Relaxed structures: Fm-3m ErAs(100) on F-43m CdSe(100)

5 cells of ErAs(100) on 4 of CdSe(100), with [031] along [01-1]; the film is strained by −4.8% and −4.8% in the plane and +1.1% along its normal. The learned potential PET-MAD placed the film on the substrate, for up to three pairs of terminations. DFT then relaxed up to 6 Å on each side of the interface, with the rest of the substrate held and the rest of the film rigid, and the same atoms of each slab alone.

The interface (25 As, 32 Cd, 25 Er and 32 Se atoms), relaxed in r2SCAN+rVV10:
114
Lattice="0 8.6421 0 -8.6421 0 0 0 0 50.4" pbc="T T F"
Cd -4.329 4.314 6.925
Cd -0.008 8.635 6.925
Se -2.452 -0.001 7.043
Se -6.773 4.32 7.043
Se -1.885 4.318 7.043
Se -6.206 8.639 7.043
Cd -6.486 2.158 8.599
Cd -2.165 2.159 8.603
Cd -6.486 6.48 8.603
Cd -2.165 6.479 8.599
Se -0.004 2.148 10.15
Se -4.327 2.174 10.151
Se -4.325 6.469 10.15
Se -0.006 6.495 10.151
Cd -4.321 0 11.667
Cd 0 0 11.667
Cd -4.321 4.321 11.667
Cd 0 4.321 11.667
Se -6.482 0 13.195
Se -2.16 0 13.195
Se -6.482 4.321 13.195
Se -2.16 4.321 13.195
Cd -6.482 2.16 14.722
Cd -2.16 2.16 14.722
Cd -6.482 6.482 14.722
Cd -2.16 6.482 14.722
Se -4.321 2.16 16.25
Se 0 2.16 16.25
Se -4.321 6.482 16.25
Se 0 6.482 16.25
Cd -4.321 0 17.778
Cd 0 0 17.778
Cd -4.321 4.321 17.778
Cd 0 4.321 17.778
Se -6.482 0 19.306
Se -2.16 0 19.306
Se -6.482 4.321 19.306
Se -2.16 4.321 19.306
Cd -6.482 2.16 20.833
Cd -2.16 2.16 20.833
Cd -6.482 6.482 20.833
Cd -2.16 6.482 20.833
Se -4.321 2.16 22.361
Se 0 2.16 22.361
Se -4.321 6.482 22.361
Se 0 6.482 22.361
Cd -4.321 0 23.889
Cd 0 0 23.889
Cd -4.321 4.321 23.889
Cd 0 4.321 23.889
Se -2.174 0.064 25.421
Se -6.49 4.275 25.383
Se -6.464 8.472 25.398
Se -2.148 4.403 25.489
Cd -6.68 2.021 26.773
Cd -2.462 2.233 26.991
Cd -6.086 6.346 27.007
Cd -1.842 6.607 27.032
Se -0.25 1.438 28.333
Se -4.746 2.811 28.432
Se -8.223 6.307 28.554
Se -3.975 6.669 28.596
Cd -8.274 3.811 29.053
Cd -4.737 0.392 29.183
Er -0.353 0.713 31.293
As -6.365 8.518 31.438
As -2.93 1.546 31.532
Er -5.492 2.475 31.635
Er -7.286 5.931 31.573
As -8.13 3.32 31.662
As -4.697 5.028 31.707
As -1.232 6.755 31.66
Er -2.119 4.179 31.81
Er -3.783 7.562 31.755
As -0.331 0.73 34.452
Er -2.924 1.568 34.513
As -5.527 2.438 34.517
As -7.261 5.92 34.507
Er -1.194 6.791 34.522
Er -6.401 8.506 34.495
Er -8.113 3.31 34.554
As -2.069 4.17 34.571
Er -4.682 5.038 34.554
As -3.809 7.633 34.568
Er -0.343 0.722 37.423
As -2.936 1.586 37.423
Er -5.529 2.45 37.423
As -8.121 3.314 37.423
Er -2.072 4.178 37.423
As -4.665 5.043 37.423
Er -7.257 5.907 37.423
As -1.208 6.771 37.423
Er -3.8 7.635 37.423
As -6.393 8.499 37.423
As -0.343 0.722 40.34
As -5.529 2.45 40.34
As -2.072 4.179 40.34
As -7.257 5.907 40.34
As -3.8 7.636 40.34
Er -2.936 1.586 40.375
Er -8.121 3.314 40.375
Er -4.665 5.043 40.375
Er -1.208 6.771 40.375
Er -6.393 8.499 40.375
Er -0.343 0.723 43.2
Er -5.528 2.451 43.2
Er -2.072 4.18 43.2
Er -7.257 5.908 43.2
Er -3.8 7.637 43.2
As -2.935 1.587 43.391
As -8.12 3.316 43.391
As -4.664 5.044 43.391
As -1.207 6.772 43.391
As -6.392 8.501 43.391

The strained slab of Fm-3m ErAs(100) alone (25 As and 25 Er atoms), relaxed in r2SCAN+rVV10:
50
Lattice="0 8.6421 0 -8.6421 0 0 0 0 25.6" pbc="T T F"
As -2.933 1.574 6.918
As -8.119 3.302 6.918
As -4.662 5.031 6.918
As -1.205 6.759 6.919
As -6.39 8.488 6.919
Er -0.341 0.71 7.109
Er -5.526 2.438 7.109
Er -2.069 4.166 7.108
Er -7.255 5.895 7.109
Er -3.798 7.623 7.109
As -0.341 0.71 9.925
Er -2.933 1.574 9.891
As -5.526 2.438 9.925
Er -8.119 3.302 9.891
As -2.069 4.167 9.925
Er -4.662 5.031 9.89
As -7.254 5.895 9.925
Er -1.205 6.759 9.89
As -3.798 7.623 9.925
Er -6.39 8.488 9.892
Er -0.341 0.71 12.805
As -2.933 1.574 12.805
Er -5.526 2.438 12.805
As -8.119 3.302 12.805
Er -2.069 4.167 12.805
As -4.662 5.031 12.805
Er -7.255 5.895 12.805
As -1.205 6.759 12.805
Er -3.798 7.623 12.805
As -6.39 8.488 12.805
As -0.341 0.71 15.722
As -5.526 2.438 15.722
As -2.069 4.167 15.722
As -7.255 5.895 15.722
As -3.798 7.624 15.722
Er -2.933 1.574 15.758
Er -8.119 3.302 15.758
Er -4.662 5.031 15.758
Er -1.205 6.759 15.758
Er -6.39 8.487 15.758
Er -0.341 0.711 18.582
Er -5.526 2.439 18.582
Er -2.069 4.168 18.582
Er -7.254 5.896 18.582
Er -3.797 7.625 18.582
As -2.933 1.575 18.773
As -8.118 3.304 18.773
As -4.661 5.032 18.773
As -1.204 6.761 18.773
As -6.389 8.489 18.773

The interface (25 As, 32 Cd, 25 Er and 32 Se atoms), relaxed in r2SCAN+rVV10:
114
Lattice="0 8.6421 0 -8.6421 0 0 0 0 53.76" pbc="T T F"
Se -6.499 4.314 7.236
Se -2.178 8.635 7.236
Cd -2.158 1.644 9.11
Cd -6.486 2.676 9.12
Cd -6.479 5.965 9.11
Cd -2.165 6.997 9.12
Se -4.322 2.162 10.566
Se -0.007 2.163 10.573
Se -4.329 6.485 10.573
Se -0.001 6.483 10.566
Cd -8.619 0.001 12.113
Cd -4.342 0.005 12.116
Cd -4.298 4.322 12.113
Cd -0.021 4.327 12.116
Se -6.482 0 13.634
Se -2.16 0 13.634
Se -6.482 4.321 13.634
Se -2.16 4.321 13.634
Cd -6.482 2.16 15.162
Cd -2.16 2.16 15.162
Cd -6.482 6.482 15.162
Cd -2.16 6.482 15.162
Se -4.321 2.16 16.69
Se 0 2.16 16.69
Se -4.321 6.482 16.69
Se 0 6.482 16.69
Cd -4.321 0 18.218
Cd 0 0 18.218
Cd -4.321 4.321 18.218
Cd 0 4.321 18.218
Se -6.482 0 19.745
Se -2.16 0 19.745
Se -6.482 4.321 19.745
Se -2.16 4.321 19.745
Cd -6.482 2.16 21.273
Cd -2.16 2.16 21.273
Cd -6.482 6.482 21.273
Cd -2.16 6.482 21.273
Se -4.321 2.16 22.801
Se 0 2.16 22.801
Se -4.321 6.482 22.801
Se 0 6.482 22.801
Cd -4.321 0 24.329
Cd 0 0 24.329
Cd -4.321 4.321 24.329
Cd 0 4.321 24.329
Se -6.482 0 25.856
Se -2.16 0 25.856
Se -6.482 4.321 25.856
Se -2.16 4.321 25.856
Cd -2.066 2.128 27.42
Cd -6.547 2.181 27.383
Cd -6.479 6.476 27.358
Cd -2.097 6.51 27.384
Se -8.596 6.566 28.909
Se -4.33 6.726 28.92
Se -8.595 1.719 28.961
Se -4.333 2.285 28.987
Cd -0.152 4.117 29.677
Cd -3.804 4.553 30.231
Cd -5.327 0.199 30.287
Se -1.715 4.629 31.742
Cd -0.481 6.949 31.808
Se -7.056 8.44 32.105
As -7.253 4.142 34.421
Er -8.099 1.525 34.591
As -2.086 2.35 34.618
As -3.829 5.875 34.563
Er -6.395 6.77 34.59
As -0.413 7.56 34.611
Er -1.246 4.938 34.665
As -5.482 0.726 34.78
Er -4.664 3.285 34.804
Er -2.971 8.45 34.849
As -8.14 1.532 37.513
Er -2.08 2.398 37.546
Er -7.282 4.13 37.508
As -1.228 4.989 37.543
Er -3.827 5.856 37.544
As -6.421 6.716 37.519
Er -5.558 0.667 37.584
As -4.686 3.273 37.595
Er -0.356 7.578 37.56
As -2.947 8.443 37.62
As -5.55 0.669 40.449
Er -8.142 1.534 40.449
As -2.093 2.398 40.449
Er -4.686 3.262 40.449
As -7.278 4.126 40.449
Er -1.229 4.991 40.449
As -3.821 5.855 40.449
Er -6.414 6.719 40.449
As -0.364 7.583 40.449
Er -2.957 8.447 40.449
Er -5.55 0.669 43.401
As -8.142 1.534 43.366
Er -2.093 2.398 43.401
As -4.686 3.263 43.366
Er -7.278 4.126 43.401
As -1.229 4.991 43.366
Er -3.821 5.855 43.401
As -6.414 6.719 43.366
Er -0.364 7.583 43.401
As -2.957 8.448 43.366
Er -8.142 1.535 46.225
Er -4.685 3.264 46.225
Er -1.228 4.992 46.225
Er -6.414 6.72 46.225
Er -2.957 8.449 46.225
As -5.549 0.671 46.416
As -2.092 2.399 46.416
As -7.277 4.128 46.416
As -3.82 5.856 46.416
As -0.363 7.585 46.416
